Relaxed surfaces of OsIrSi3Al (Aea2)

Miller indices refer to the conventional cell with roughly a = 8.3 Å, b = 8.2 Å, c = 10.3 Å. A slab's termination, or an adsorbate's site, needn't be the most stable one. Unless it was free, the lattice is the bulk crystal's, which may come from another functional.

A (011) slab (8 Al, 8 Ir, 8 Os and 24 Si atoms), relaxed in r2SCAN with the first 20 atoms held:
48
Lattice="6.584 0 0 0 8.2697 0 0 0 26.1845" pbc="T T F"
Si 6.503 4.608 10.849
Al 3.291 6.447 11.03
Ir 5.061 2.632 11.097
Os 2.282 4.135 11.307
Os 1.709 0 11.759
Ir 5.659 6.766 11.856
Si 0.804 2.273 11.965
Si 4.135 0.446 12.179
Si 4.391 4.581 12.504
Si 1.298 5.997 12.592
Al 5.312 2.312 13.593
Si 2.177 3.661 13.712
Si 2.444 7.796 14.05
Al 5.815 5.958 14.231
Ir 1.001 1.503 14.298
Os 4.807 0 14.509
Os 4.234 4.135 14.96
Ir 1.6 5.638 15.057
Si 3.328 1.862 15.167
Si 0.076 3.689 15.381
Al 0.312 2.363 7.249
Si 3.652 3.665 7.503
Al 0.777 5.986 7.728
Si 4.01 7.825 7.71
Ir 2.55 1.527 7.964
Os 6.368 0.064 8.199
Os 5.778 4.179 8.576
Si 4.867 1.892 8.724
Ir 3.151 5.72 8.673
Si 1.584 3.796 8.969
Si 1.881 7.797 9.267
Si 5.388 6.441 9.379
Al 2.781 1.83 10.383
Si 6.234 0.473 10.531
Si 0.324 7.837 15.699
Si 3.823 6.406 15.783
Al 1.237 1.812 16.787
Si 4.691 0.492 16.936
Si 4.994 4.512 17.252
Al 1.753 6.466 17.437
Ir 3.514 2.564 17.495
Os 0.748 4.118 17.676
Os 0.152 8.256 18.086
Ir 4.118 6.733 18.161
Si 5.852 2.274 18.385
Si 2.573 0.443 18.535
Si 2.907 4.602 18.65
Si 6.299 5.997 18.758

A (100) slab (8 Al, 8 Ir, 8 Os and 24 Si atoms), relaxed in r2SCAN:
48
Lattice="6.584 0 0 -1.5347 6.4026 0 0 0 30.5079" pbc="T T F"
Si 5.047 0.349 7.343
Al -0.78 5.143 7.283
Ir 3.51 4.521 7.803
Si 0.185 2.24 8.522
Si 2.186 0.647 8.609
Os 4.325 1.802 9.026
Os 0.822 4.558 9.047
Si 5.023 4.091 9.534
Si 2.822 5.82 9.597
Ir 1.533 2.04 10.619
Si 5.785 1.164 10.894
Al -0.252 5.93 10.857
Si 1.713 4.348 11.33
Al 3.807 2.722 11.358
Ir 4.057 5.231 11.678
Si 2.452 0.942 12.743
Si 0.347 2.61 12.725
Os 4.881 1.361 13.183
Os 0.245 5.016 13.183
Si 4.721 3.819 13.632
Si 2.61 5.474 13.658
Ir 0.928 1.262 14.696
Al 3.298 2.088 15.008
Si 1.232 3.729 15.048
Si 5.291 0.528 15.46
Al -0.762 5.289 15.5
Ir 3.453 4.464 15.812
Si 2.196 0.617 16.876
Si 0.085 2.273 16.85
Os 4.304 1.815 17.325
Os 0.821 4.562 17.325
Si 4.977 4.143 17.765
Si 2.871 5.811 17.783
Ir 1.532 2.029 18.83
Al -0.253 5.923 19.15
Si 5.772 1.146 19.178
Si 1.725 4.365 19.613
Al 3.807 2.729 19.65
Ir 4.058 5.241 19.888
Si 0.298 2.619 20.911
Si 2.498 0.89 20.974
Os 4.882 1.357 21.461
Os 0.266 5.004 21.482
Si 4.711 3.849 21.899
Si 2.71 5.441 21.986
Ir 0.986 1.319 22.705
Al 3.28 1.942 23.225
Si 0.988 3.551 23.165

A (101) slab (16 Al, 16 Ir, 16 Os and 48 Si atoms), relaxed in r2SCAN with the first 40 atoms held:
96
Lattice="8.154 0 0 0 13.2399 0 0 0 26.3385" pbc="T T F"
Si 3.678 6.502 10.865
Si 4.476 13.122 10.865
Si 1.832 3.263 11.116
Ir 5.632 5.014 11.069
Si 6.322 9.883 11.116
Ir 2.522 11.634 11.069
Os 4.077 2.27 11.339
Os 4.077 8.89 11.339
Os 0 1.7 11.795
Os 0 8.32 11.795
Si 2.254 0.747 11.951
Ir 1.555 5.719 11.95
Si 5.9 7.367 11.951
Ir 6.599 12.339 11.95
Al 7.747 4.161 12.161
Al 0.407 10.781 12.161
Al 3.67 4.467 12.543
Al 4.484 11.087 12.543
Si 5.9 1.338 12.69
Si 2.254 7.958 12.69
Si 5.909 5.288 13.648
Si 2.245 11.908 13.648
Si 3.678 2.208 13.773
Si 4.476 8.828 13.773
Si 7.755 2.465 14.094
Si 0.399 9.085 14.094
Ir 1.555 0.977 14.298
Si 2.245 5.846 14.345
Ir 6.599 7.597 14.298
Si 5.909 12.466 14.345
Os 0 4.852 14.568
Os 0 11.472 14.568
Os 4.077 4.283 15.024
Os 4.077 10.903 15.024
Ir 5.632 1.682 15.179
Si 1.823 3.33 15.18
Ir 2.522 8.302 15.179
Si 6.331 9.949 15.18
Al 3.67 0.124 15.39
Al 4.484 6.744 15.39
Si 5.94 0.186 7.462
Si 4.522 3.664 7.488
Si 2.214 6.805 7.462
Si 3.632 10.284 7.488
Si 0.424 3.972 7.678
Si 7.73 10.592 7.678
Si 2.24 0.683 7.938
Si 5.914 7.303 7.938
Ir 6.598 2.477 7.975
Ir 1.556 9.097 7.975
Os 8.133 6.317 8.174
Os 0.021 12.937 8.174
Os 4.077 5.748 8.558
Os 4.077 12.368 8.558
Si 6.338 4.817 8.695
Si 1.816 11.437 8.695
Ir 2.504 3.151 8.768
Ir 5.65 9.771 8.768
Al 4.406 1.577 8.916
Al 3.748 8.197 8.916
Al 0.428 1.903 9.307
Al 7.726 8.523 9.307
Si 1.829 5.351 9.483
Si 6.325 11.971 9.483
Si 6.322 2.714 10.423
Si 1.833 9.334 10.423
Si 7.749 6.25 10.539
Si 0.405 12.87 10.539
Al 7.742 0.434 15.794
Al 0.412 7.054 15.794
Si 6.327 3.893 15.888
Si 1.827 10.513 15.888
Si 1.844 1.283 16.859
Si 6.31 7.903 16.859
Si 0.434 4.766 17.016
Si 7.72 11.386 17.016
Si 4.393 5.068 17.347
Si 3.761 11.688 17.347
Ir 2.493 3.565 17.478
Ir 5.661 10.185 17.478
Si 6.351 1.805 17.637
Si 1.803 8.425 17.637
Os 4.105 0.826 17.764
Os 4.049 7.446 17.764
Os 0.002 0.224 18.221
Ir 6.602 4.265 18.237
Os 8.152 6.844 18.221
Ir 1.552 10.885 18.237
Si 2.25 5.92 18.367
Si 5.904 12.54 18.367
Al 0.459 2.67 18.672
Al 7.695 9.289 18.672
Al 4.486 3.019 18.89
Si 5.897 6.49 18.91
Al 3.668 9.639 18.89
Si 2.257 13.11 18.91

A (112) slab (24 Al, 24 Ir, 24 Os and 72 Si atoms), relaxed in r2SCAN with the first 48 atoms held:
144
Lattice="11.6136 0 0 -0.1636 15.5485 0 0 0 25.0171" pbc="T T F"
Ir 5.747 12.86 11.051
Si 4.398 14.989 11.225
Si 7.411 3.281 11.315
Al 10.03 3.313 11.278
Os -0.082 9.707 11.34
Os 5.725 9.707 11.34
Si 6.982 15.034 11.261
Si 4.782 7.444 11.429
Ir 6.507 5.6 11.509
Si 0.964 7.476 11.453
Al 3.793 11.344 11.507
Si 7.619 11.275 11.511
Ir 10.832 5.677 11.578
Si 1.735 15.458 11.639
Si 0.968 3.749 11.732
Al 4.794 3.746 11.663
Si 9.53 15.486 11.667
Si 7.331 7.9 11.831
Os 0 1.448 11.884
Os 5.807 1.448 11.884
Si 9.914 7.941 11.871
Si 1.177 11.743 11.928
Al 10.171 11.777 11.892
Ir 11.428 13.966 12.035
Ir 2.884 7.254 12.982
Si 1.536 9.383 13.155
Si 4.119 9.428 13.191
Si 4.385 13.224 13.246
Al 7.004 13.256 13.209
Os 2.863 4.101 13.27
Os 8.669 4.101 13.27
Si 1.92 1.838 13.359
Si 9.715 1.87 13.383
Al 0.931 5.738 13.437
Si 4.757 5.669 13.441
Ir 3.481 15.542 13.439
Ir 7.969 0.071 13.508
Si 6.668 9.88 13.598
Si 10.486 9.852 13.569
Al 1.768 13.688 13.594
Si 9.556 13.692 13.663
Si 4.468 2.294 13.761
Si 7.052 2.335 13.801
Al 7.308 6.17 13.822
Os 2.781 11.39 13.815
Os 8.588 11.39 13.815
Si 9.928 6.137 13.858
Ir 8.566 8.359 13.966
Ir -0.032 8.595 7.356
Si 1.282 10.723 7.421
Si 10.34 10.685 7.412
Al 9.626 7.036 7.51
Al 4.249 14.543 7.47
Si 6.75 3.107 7.577
Si 10.716 3.18 7.635
Os 5.878 5.337 7.594
Os 0.026 5.418 7.591
Si 1.838 7.019 7.626
Si 1.223 14.6 7.646
Al 10.367 14.956 7.652
Ir 0.64 1.365 7.822
Si 3.737 11.083 7.813
Si 7.605 11.117 7.8
Ir 5.18 1.341 7.896
Si 1.668 3.641 7.916
Al 4.328 7.439 7.856
Si 6.659 14.9 7.896
Si 4.142 3.595 7.995
Si 6.981 7.445 8.04
Os 5.698 12.598 8.054
Os -0.06 12.689 8.078
Ir 5.676 9.617 8.216
Ir 8.761 2.974 9.109
Si 7.433 5.056 9.324
Si 10 5.15 9.276
Al 1.301 8.936 9.359
Si 10.253 8.905 9.357
Os 2.78 15.313 9.395
Os 8.57 15.282 9.394
Si 7.629 13.039 9.451
Si 3.815 13.051 9.494
Si 10.603 1.338 9.56
Al 6.867 1.416 9.591
Ir 9.342 11.223 9.635
Si 0.976 5.54 9.736
Si 4.765 5.535 9.675
Al 7.64 9.34 9.689
Ir 2.081 11.297 9.725
Si 3.85 9.326 9.767
Si 10.197 13.509 9.883
Si 4.192 1.826 9.989
Al 1.588 1.883 9.959
Os 2.874 7.059 9.998
Os 8.658 7.08 9.96
Si 1.159 13.537 9.956
Ir 2.857 4.044 10.166
Ir 0.008 1.631 14.873
Si 1.252 3.738 15.14
Si 10.294 3.734 15.093
Al 4.154 7.65 15.135
Os 11.446 14.054 15.134
Si 1.533 7.649 15.176
Os 5.654 14.034 15.178
Ir 0.601 9.94 15.31
Si 10.487 11.83 15.318
Si 1.859 0.074 15.392
Al 9.674 0.11 15.389
Ir 4.989 10.003 15.381
Si 6.724 11.836 15.374
Si 3.872 4.247 15.492
Si 7.588 4.214 15.496
Al 10.528 8.109 15.545
Si 6.699 8.109 15.661
Si 1.406 12.227 15.683
Si 4.073 12.254 15.704
Al 4.456 0.53 15.778
Si 7.076 0.514 15.803
Os 5.729 5.795 15.78
Os 11.544 5.777 15.793
Ir 5.717 2.712 15.871
Ir 8.633 11.657 16.838
Os 2.809 8.43 17.042
Si 10.209 2.019 17.128
Ir 9.265 4.32 17.136
Os 8.596 8.495 17.077
Si 7.248 13.713 17.075
Al 1.126 1.958 17.215
Ir 2.252 4.314 17.171
Si 7.596 6.235 17.231
Si 9.963 13.776 17.166
Si 3.876 6.232 17.297
Si 10.467 10.082 17.262
Si 3.721 2.41 17.424
Si 9.94 6.579 17.424
Al 6.626 10.098 17.411
Si 4.551 14.16 17.438
Si 1.466 6.592 17.498
Si 0.783 14.14 17.478
Os 2.829 0.134 17.565
Os 8.616 0.166 17.577
Al 7.605 2.493 17.568
Si 3.922 10.502 17.623
Ir 2.708 12.642 17.626
Al 1.352 10.465 17.729
